Relaxed surfaces of La4SbBi2 (I-42d)

Miller indices refer to the conventional cell with roughly a = 9.7 Å, c = 9.7 Å. A slab's termination, or an adsorbate's site, needn't be the most stable one. Unless it was free, the lattice is the bulk crystal's, which may come from another functional.

A (001) slab (24 Bi, 48 La and 12 Sb atoms), relaxed in PBEsol with the first 34 atoms held:
84
Lattice="9.6712 0 0 0 19.3423 0 0 0 30.1655" pbc="T T F"
La 4.146 3.083 12.662
La 5.525 6.589 12.662
La 4.146 12.754 12.662
La 5.525 16.26 12.662
Sb 4.836 0 13.143
Sb 4.836 9.671 13.143
La 7.918 0.69 13.623
La 1.753 8.982 13.623
La 7.918 10.361 13.623
La 1.753 18.653 13.623
Bi 1.177 2.418 14.353
Bi 8.494 7.253 14.353
Bi 1.177 12.089 14.353
Bi 8.494 16.925 14.353
La 7.918 4.146 15.083
La 1.753 5.525 15.083
La 7.918 13.817 15.083
La 1.753 15.196 15.083
Sb 4.836 4.836 15.564
Sb 4.836 14.507 15.564
La 4.146 1.753 16.044
La 5.525 7.918 16.044
La 4.146 11.424 16.044
La 5.525 17.589 16.044
Bi 7.253 1.177 16.774
Bi 2.418 8.494 16.774
Bi 7.253 10.849 16.774
Bi 2.418 18.165 16.774
La 0.69 1.753 17.504
La 8.982 7.918 17.504
La 0.69 11.424 17.504
La 8.982 17.589 17.504
Sb 0 4.836 17.984
Sb 0 14.507 17.984
La 0.749 1.707 8.147
La 0.749 11.378 8.147
Sb 0.024 4.718 8.434
Sb 0.024 14.389 8.434
La 6.629 4.184 8.91
La 6.629 13.855 8.91
La 3.045 5.425 8.989
La 3.045 15.096 8.989
Bi 3.76 2.314 9.267
Bi 3.76 11.985 9.267
Bi 5.835 7.26 9.382
Bi 5.835 16.932 9.382
La 6.611 0.655 10.35
La 3.129 8.985 10.43
La 6.611 10.326 10.35
La 3.129 18.656 10.43
Sb 0.037 0.08 10.759
Sb 0.037 9.751 10.759
La 8.952 6.72 10.992
La 8.952 16.391 10.992
La 0.669 3.143 11.299
La 0.669 12.814 11.299
Bi 7.234 3.691 11.95
Bi 2.374 6.036 11.973
Bi 7.234 13.362 11.95
Bi 2.374 15.707 11.973
La 6.601 4.193 18.309
La 3.071 5.484 18.306
La 6.601 13.864 18.309
La 3.071 15.155 18.306
Bi 3.811 2.369 19.351
Bi 5.868 7.311 19.351
Bi 3.811 12.04 19.351
Bi 5.868 16.982 19.351
La 6.722 0.839 19.948
La 2.954 8.84 19.943
La 6.722 10.51 19.948
La 2.954 18.512 19.943
Sb 0.001 9.668 20.229
Sb 0.001 19.339 20.229
La 0.919 3.09 20.804
La 8.747 6.584 20.824
La 0.919 12.761 20.804
La 8.747 16.256 20.824
La 4.838 4.838 21.373
La 4.838 14.509 21.373
Bi 7.633 3.568 21.641
Bi 2.04 6.105 21.628
Bi 7.633 13.239 21.641
Bi 2.04 15.776 21.628

A (001) slab (12 Bi, 24 La and 6 Sb atoms), relaxed in PBEsol with the first 17 atoms held:
42
Lattice="9.6712 0 0 0 9.6712 0 0 0 29.6847" pbc="T T F"
La 7.918 0.69 12.181
La 1.753 8.982 12.181
Sb 4.836 0 12.662
La 4.146 3.083 13.143
La 5.525 6.589 13.143
Bi 7.253 3.658 13.872
Bi 2.418 6.013 13.872
La 0.69 3.083 14.602
La 8.982 6.589 14.602
Sb 0 0 15.083
La 6.589 0.69 15.564
La 3.083 8.982 15.564
Bi 3.658 2.418 16.293
Bi 6.013 7.253 16.293
La 6.589 4.146 17.023
La 3.083 5.525 17.023
Sb 0 4.836 17.504
Sb 0 4.836 8.028
La 0.531 1.829 8.412
La 9.14 7.842 8.412
Bi 7.215 0.9 8.916
Bi 2.456 8.771 8.916
La 4.235 1.765 9.902
La 5.436 7.906 9.902
Sb 4.836 4.836 10.388
La 7.843 4.117 10.593
La 1.828 5.554 10.593
Bi 1.164 2.456 11.454
Bi 8.508 7.215 11.454
La 0.65 1.705 18.019
La 9.021 7.966 18.019
Bi 7.157 1.152 18.708
Bi 2.514 8.519 18.708
La 4.046 1.853 19.491
La 5.626 7.818 19.491
Sb 4.836 4.836 19.787
La 7.884 4.133 20.276
La 1.787 5.538 20.276
Bi 1.103 2.581 21.254
Bi 8.568 7.09 21.254
La 8.264 0.559 21.555
La 1.408 9.112 21.555

A (112) slab (12 Bi, 24 La and 6 Sb atoms), relaxed in PBEsol with the first 18 atoms held:
42
Lattice="8.3791 0 0 0 13.6771 0 0 0 27.2737" pbc="T T F"
La 6.63 1.727 11.55
La 2.44 8.531 11.55
La 1.089 4.171 11.772
La 5.278 6.087 11.772
La 7.857 11.95 12.419
La 3.668 11.985 12.419
Bi 1.361 0.877 12.858
Bi 5.55 9.381 12.858
La 3.908 2.667 13.768
La 8.098 7.591 13.768
Bi 6.982 4.296 13.872
Bi 2.793 5.961 13.872
Sb 5.567 0 14.353
Sb 1.377 10.258 14.353
La 8.022 1.692 15.502
La 3.832 8.566 15.502
La 6.67 11.01 15.723
La 2.48 12.925 15.723
La 3.888 10.743 8.148
La 8.077 13.192 8.148
Bi 0.171 2.614 8.775
La 6.432 4.997 8.751
La 2.242 5.261 8.751
Bi 4.361 7.643 8.775
La 2.622 0.769 9.935
La 6.812 9.489 9.935
Bi 1.393 11.187 9.916
Bi 5.583 12.748 9.916
Sb 4.166 3.453 10.445
Sb 8.355 6.804 10.445
La 5.038 5.076 16.54
La 0.848 5.182 16.54
Bi 2.839 2.52 16.802
Bi 7.029 7.738 16.802
La 5.372 0.64 17.618
La 1.183 9.618 17.618
Bi 4.114 11.217 17.924
Bi 8.304 12.718 17.924
Sb 7.066 3.342 18.24
Sb 2.877 6.916 18.24
La 1.005 1.648 19.114
La 5.194 8.61 19.114

A (211) slab (12 Bi, 24 La and 6 Sb atoms), relaxed in PBEsol with the first 18 atoms held:
42
Lattice="8.3791 0 0 0.0144 13.6859 0 0 0 27.2038" pbc="T T F"
La 4.478 2.514 11.486
La 0.267 9.374 11.475
La 1.659 4.994 11.791
La 5.924 6.984 11.769
La 3.305 12.868 12.322
La 7.495 12.851 12.292
Sb 1.392 1.703 12.822
Bi 5.572 10.279 12.834
La 7.316 3.543 13.713
Bi 4.206 5.101 13.796
Sb 8.379 6.834 13.809
La 3.086 8.397 13.776
Bi 5.598 0.846 14.328
Bi 1.383 11.111 14.277
La 3.051 2.528 15.425
La 7.276 9.354 15.435
La 0.329 0.138 15.718
La 4.457 11.834 15.74
La 3.16 0.387 8.155
La 7.216 11.543 8.167
La 4.743 5.886 8.605
La 0.52 6.158 8.648
Bi 2.59 3.505 8.742
Sb 6.775 8.466 8.82
Bi 1.412 12.006 9.815
La 0.203 1.56 9.935
La 4.421 10.391 9.886
Sb 5.602 13.6 9.895
Bi 6.957 4.279 10.336
Bi 2.808 7.668 10.382
La 6.059 5.972 16.448
La 1.887 6.058 16.428
Sb 4.113 8.594 16.726
Bi 8.25 3.396 16.792
La 5.738 1.439 17.627
La 1.629 10.459 17.58
Sb 2.865 13.605 17.784
Bi 7.077 12.052 17.853
Bi 4.056 4.222 18.263
Bi 8.265 7.745 18.305
La 1.713 2.405 19.048
La 5.847 9.492 19.031

A (100) slab (12 Bi, 24 La and 6 Sb atoms), relaxed in PBEsol with the first 17 atoms held:
42
Lattice="9.6712 0 0 0 9.6837 0 0 0 29.5711" pbc="T T F"
Bi 7.253 1.21 12.08
La 0.69 0.481 12.656
La 4.146 1.94 12.656
Bi 1.177 3.631 13.32
Bi 3.658 8.473 13.32
La 4.146 5.323 13.985
La 0.69 6.782 13.985
Bi 7.253 6.052 14.561
La 7.918 2.902 15.049
La 6.589 9.203 15.049
Sb 0 0 15.738
Sb 4.836 2.421 15.738
La 1.753 2.902 16.428
La 3.083 9.203 16.428
Bi 2.418 6.052 16.916
La 5.525 5.323 17.491
La 8.982 6.782 17.491
La 5.823 5.474 8.11
La 8.684 6.631 8.11
Bi 8.383 3.481 8.356
Bi 6.124 8.624 8.356
La 9.023 0.465 9.302
La 5.484 1.955 9.302
Bi 2.418 1.21 9.79
La 1.662 4.272 10.165
La 3.174 7.832 10.165
Sb 4.759 4.87 10.911
Sb 0.076 7.235 10.911
La 7.887 4.409 11.564
La 6.619 7.695 11.564
Bi 8.473 3.6 18.155
Bi 6.033 8.505 18.155
La 9.056 0.462 18.935
La 5.451 1.959 18.935
Bi 2.418 1.21 19.34
La 1.837 4.33 19.758
La 2.999 7.775 19.758
Sb 4.801 5.187 20.645
Sb 0.035 6.918 20.645
La 7.746 4.289 21.156
La 6.76 7.816 21.156
Bi 7.253 1.21 21.611

A (101) slab (16 Bi, 32 La and 8 Sb atoms), relaxed in PBEsol with the first 22 atoms held:
56
Lattice="8.3791 0 0 2.7834 15.7964 0 0 0 29.3259" pbc="T T F"
Sb 1.377 4.948 12.097
Sb 6.959 12.846 12.097
La 8.098 2.345 12.925
La 6.67 6.284 12.907
La 5.3 10.244 12.925
La 3.872 14.183 12.907
Bi 2.793 0.987 13.83
Bi 8.374 8.885 13.83
La 3.832 4.058 13.938
La 9.413 11.956 13.938
Bi 4.184 7.444 14.663
Bi 9.766 15.342 14.663
La 1.11 5.981 15.388
La 6.691 13.879 15.388
Bi 6.942 3.976 15.496
Bi 4.144 11.874 15.496
La 0.87 1.532 16.401
La 5.059 1.501 16.419
La 2.262 9.4 16.419
La 6.451 9.43 16.401
Sb 2.769 3.964 17.229
Sb 8.35 11.863 17.229
Bi 1.135 3.568 7.993
La 6.801 1.922 8.616
Bi 1.464 8.027 8.625
Bi 7.12 15.678 8.596
La 3.924 9.898 8.737
La 3.404 5.505 9.501
La 7.852 5.702 9.67
La 9.147 13.405 9.661
La 5.006 13.564 9.764
La 2.483 1.931 10.361
Sb 5.479 7.906 10.436
Sb 8.283 0.005 10.487
La 8.053 9.873 10.579
Bi 5.524 3.521 11.098
Bi 2.739 11.391 11.227
La 5.225 0.074 11.969
La 2.434 7.978 11.977
La 5.265 5.979 17.342
La 2.473 13.866 17.363
Bi 8.426 7.388 18.154
Bi 5.586 15.309 18.175
Sb 6.986 0.929 18.847
La 5.134 11.911 18.794
La 7.991 3.992 18.904
Sb 4.173 8.825 18.887
La 9.696 10.271 19.568
La 8.193 14.085 19.648
La 4.097 2.42 19.655
La 2.572 6.082 19.833
La 6.552 8.024 20.596
La 0.931 0.17 20.7
Bi 5.552 5.109 20.692
Bi 2.683 12.935 20.726
Bi 1.538 3.275 21.332

A (103) slab (16 Bi, 32 La and 8 Sb atoms), relaxed in PBEsol with the first 25 atoms held:
56
Lattice="9.6712 0 0 4.8356 15.2934 0 0 0 27.6036" pbc="T T F"
Bi 7.253 6.099 12.04
Sb 9.671 9.952 12.03
La 1.753 0.514 12.121
La 5.525 3.088 12.276
La 12.754 10.758 12.268
Bi 6.013 12.629 12.413
La 10.361 6.876 12.55
La 12.754 14.499 12.558
La 6.589 9.45 12.704
Sb 4.836 0.012 12.796
Bi 2.418 3.865 12.786
La 8.982 3.55 13.66
Bi 3.658 8.042 13.944
La 8.982 12.534 14.227
Sb 9.671 0.778 15.092
Bi 12.089 12.218 15.102
La 6.589 6.634 15.183
La 3.083 1.585 15.33
La 10.361 9.208 15.337
Bi 6.013 3.455 15.475
La 3.083 5.325 15.62
La 5.525 12.996 15.612
La 6.589 0.276 15.766
Bi 7.253 9.985 15.847
Sb 9.671 6.132 15.857
Bi 8.566 11.027 7.955
La 9.107 0.237 8.371
Bi 7.317 15.201 8.903
La 11.35 9.742 9.025
Sb 4.937 3.904 9.086
La 5.692 12.16 9.23
La 7.952 4.578 9.317
Bi 10.668 6.502 9.252
La 5.518 0.817 9.617
La 1.918 3.303 9.642
La 7.846 8.433 9.589
Bi 12.178 13.098 9.554
Sb 4.756 9.257 9.868
La 9.056 12.725 10.612
Bi 8.54 1.922 10.925
La 4.118 6.425 10.957
La 4.127 9.624 16.957
Bi 8.534 14.151 16.962
La 8.964 3.332 17.178
Sb 4.862 6.789 18.104
La 7.954 7.665 18.231
La 11.582 12.842 18.247
Bi 2.299 3.098 18.347
La 5.513 15.272 18.285
La 5.482 3.732 18.535
La 11.426 6.498 18.569
Bi 10.663 9.662 18.638
La 7.899 11.489 18.578
Sb 4.9 12.183 18.786
Bi 7.364 0.955 19.01
La 4.247 0.731 19.375

A (310) slab (16 Bi, 32 La and 8 Sb atoms), relaxed in PBEsol with the first 25 atoms held:
56
Lattice="9.6837 0 0 -4.8418 15.2915 0 0 0 27.5212" pbc="T T F"
Bi 1.21 4.94 12.015
Bi 8.473 1.137 12.055
La -2.902 10.62 12.087
La 5.323 0.352 12.308
La 2.902 7.966 12.323
Sb -2.421 13.762 12.407
La 7.744 4.267 12.492
La 0.481 11.881 12.507
La 1.94 1.613 12.728
Bi 6.052 7.293 12.8
Bi 3.631 11.096 12.76
La -0.481 7.546 13.585
Sb 4.842 3.058 13.937
La 4.361 13.862 14.289
La 1.94 4.503 15.145
Bi -1.21 10.312 15.113
Bi 1.21 14.115 15.073
La 7.744 1.85 15.382
La 5.323 9.527 15.366
Sb 2.421 7.646 15.466
La -1.94 13.442 15.55
La 5.323 5.765 15.566
Bi -1.21 4.98 15.818
La 1.94 10.788 15.786
Bi 1.21 1.177 15.858
Sb 9.634 0.118 8.072
La -0.678 10.846 8.457
Bi 5.932 11.128 8.879
La 6.85 1.361 8.987
Bi 3.507 7.134 9.021
Sb 7.478 4.575 9.294
La -2.076 14.159 9.282
La 0.412 6.552 9.369
La 0.599 2.741 9.518
Bi 1.136 13.32 9.536
La 2.87 10.269 9.569
La 6.589 7.74 9.658
Bi 3.717 1.856 9.767
La 4.264 13.638 10.557
Sb -0.058 9.191 10.939
La 4.372 4.662 11.037
La 4.371 1.504 16.869
Sb 4.801 12.229 16.937
La -0.441 7.78 17.237
Bi 3.554 4.316 18.21
La 1.782 13.6 18.209
La 0.426 3.406 18.263
Bi 6.196 7.974 18.328
La -1.937 11.135 18.307
La 3.007 7.475 18.471
La -4.351 14.873 18.524
Sb 7.489 1.429 18.576
La 6.727 4.537 18.562
Bi -1.272 14.265 18.831
Bi 1.086 10.205 19.027
La 4.229 10.39 19.297

A (312) slab (16 Bi, 32 La and 8 Sb atoms), relaxed in PBEsol with the first 27 atoms held:
56
Lattice="8.3791 0 0 2.8123 20.9024 0 0 0 27.4311" pbc="T T F"
La 8.668 11.964 11.712
Bi 6.964 14.724 11.691
La 8.646 19.952 11.854
La 0.493 2.641 12.025
La 4.682 2.618 11.999
Sb 6.973 5.21 12.04
Sb 5.581 10.436 12.04
Bi 1.408 8.732 12.354
La 4.518 7.186 12.567
La 5.924 17.66 12.594
Bi 2.76 0.195 13.018
La 10.038 15.711 12.991
La 4.478 13.217 13.16
Bi 2.8 4.654 13.681
Bi 6.949 1.284 14.277
La 3.086 19.427 14.297
La 8.632 6.513 14.44
La 3.291 10.104 14.611
La 7.48 10.081 14.585
Sb 9.771 12.673 14.625
Sb 8.379 17.899 14.625
Bi 4.206 16.194 14.94
La 5.91 4.221 15.18
La 7.316 14.649 15.153
La 1.644 2.271 15.577
Bi 5.558 7.658 15.603
La 7.276 20.68 15.746
La 4.439 0.564 8.311
Bi 4.286 7.439 9.083
La 5.561 4.525 9.293
Sb 2.679 2.892 9.429
Sb 6.725 18.559 9.428
Bi 6.987 1.439 9.714
La 4.736 15.978 9.693
La 8.897 16.271 9.687
La 3.202 10.247 10.147
La 4.355 20.676 10.13
Bi 2.615 13.636 10.238
La 1.88 5.804 10.604
La 7.161 8.14 10.565
Bi 2.797 18.065 11.102
Bi 5.491 12.038 16.266
La 2.957 5.942 16.749
Bi 1.306 8.864 16.946
La 3.077 14.012 16.914
Sb 8.461 4.426 17.237
La 6.251 17.593 17.204
La 10.24 17.725 17.173
Sb 4.154 20.147 17.186
La 8.437 11.913 17.486
La 7.211 1.281 17.617
Bi 4.262 2.947 17.618
La 7.346 7.107 18.022
Bi 8.597 15.103 18.143
Bi 8.286 19.66 18.872
La 3.071 0.634 19.242

A (301) slab (16 Bi, 32 La and 8 Sb atoms), relaxed in PBEsol with the first 25 atoms held:
56
Lattice="9.6712 0 0 4.8356 15.3092 0 0 0 27.5339" pbc="T T F"
La 4.146 2.549 12.044
Bi 7.253 8.437 11.996
Sb 4.836 12.254 12.026
La 10.361 7.563 12.312
La 12.754 15.225 12.288
Bi 3.658 5.748 12.408
La 10.361 3.934 12.505
La 7.918 11.581 12.528
Bi 7.253 3.06 12.82
La 4.146 8.948 12.772
Sb 9.671 14.551 12.79
La 6.589 14.79 13.597
Bi 10.849 10.342 13.937
La 6.589 5.895 14.278
Bi 2.418 2.316 15.054
Sb 9.671 6.133 15.084
La 4.146 11.737 15.102
La 7.918 9.104 15.347
La 5.525 1.442 15.37
Bi 13.329 14.936 15.467
La 3.083 5.459 15.587
La 10.361 13.122 15.563
La 8.982 2.826 15.831
Sb 4.836 8.43 15.849
Bi 7.253 12.248 15.879
Bi 6.077 7.371 7.96
La 1.879 2.92 8.428
Sb 4.893 3.162 8.955
La 8.916 8.562 8.951
Bi 12.212 14.461 8.972
La 3.241 6.135 9.247
Bi 8.307 11.852 9.229
La 5.6 13.771 9.404
La 5.446 10.024 9.54
La 7.91 2.29 9.568
Sb 9.757 5.301 9.593
La 9.161 15.084 9.703
Bi 12.004 9.131 9.824
La 6.665 5.599 10.546
Bi 1.231 1.185 10.921
La 11.404 11.981 11.028
La 11.409 8.759 16.883
Bi 6.058 4.2 16.96
La 6.562 15.108 17.242
La 9.149 5.554 18.17
La 5.553 10.628 18.237
Bi 12.139 11.62 18.15
La 3.056 3.08 18.306
Sb 9.567 15.297 18.267
La 5.552 6.93 18.486
La 12.7 14.774 18.518
La 9.013 11.966 18.638
Bi 8.312 8.764 18.654
Sb 9.755 2.148 18.939
Bi 2.505 6.222 18.885
La 6.671 2.301 19.336

A (213) slab (16 Bi, 32 La and 8 Sb atoms), relaxed in PBEsol with the first 21 atoms held:
56
Lattice="8.3791 0 0 -2.7978 20.8928 0 0 0 26.2192" pbc="T T F"
Bi 4.199 5.623 11.132
La 1.125 4.003 11.338
La -0.303 14.446 11.318
La 3.887 12.565 11.68
Bi -0.031 17.886 11.762
La 1.049 10.123 11.925
Sb 2.783 1.495 12.417
La 2.516 16.3 12.994
Sb 4.175 19.03 13.064
La 5.238 3.374 13.225
La 2.276 6.896 13.432
La 6.466 6.93 13.425
Bi 4.159 9.536 13.371
Bi 5.59 14.72 13.404
Bi 1.401 13.085 13.719
La 8.076 1.016 13.905
La 6.706 11.466 13.925
Bi -0.031 4.456 14.349
La 1.089 20.028 14.267
La -1.749 17.586 14.512
Sb -0.014 8.957 15.004
La 0.015 1.214 7.918
Sb 1.202 4.182 7.971
Bi -1.13 15.3 8.107
Bi 0.093 20.684 8.32
La 5.041 13.051 8.497
Bi 4.222 19.171 8.549
La 0.886 12.738 8.589
La 1.121 17.515 8.741
La 2.379 6.981 8.873
Bi 2.971 10.358 9.038
La 6.774 5.032 9.22
La 3.7 2.713 9.378
Sb 2.768 14.961 9.855
La 5.322 16.798 10.406
La 5.407 8.849 10.506
Sb -1.435 11.593 10.521
Bi 6.906 2.111 10.699
Bi -0.006 7.26 10.85
La 2.294 20.316 10.86
La -1.932 20.383 10.927
La 2.602 2.777 15.503
Sb 4.16 5.648 15.715
La 2.449 10.784 15.717
La 3.702 14.502 15.993
Bi 1.404 16.959 15.982
Bi 5.544 1.275 16.073
La -0.739 14.361 16.052
La 5.437 8.584 16.34
La 3.951 19.014 16.371
Bi -1.47 20.649 16.376
La 1.078 6.523 16.586
La 6.569 4.131 16.889
Bi 5.347 11.859 16.887
Sb 5.649 16.484 17.507
La -0.423 18.326 18.057
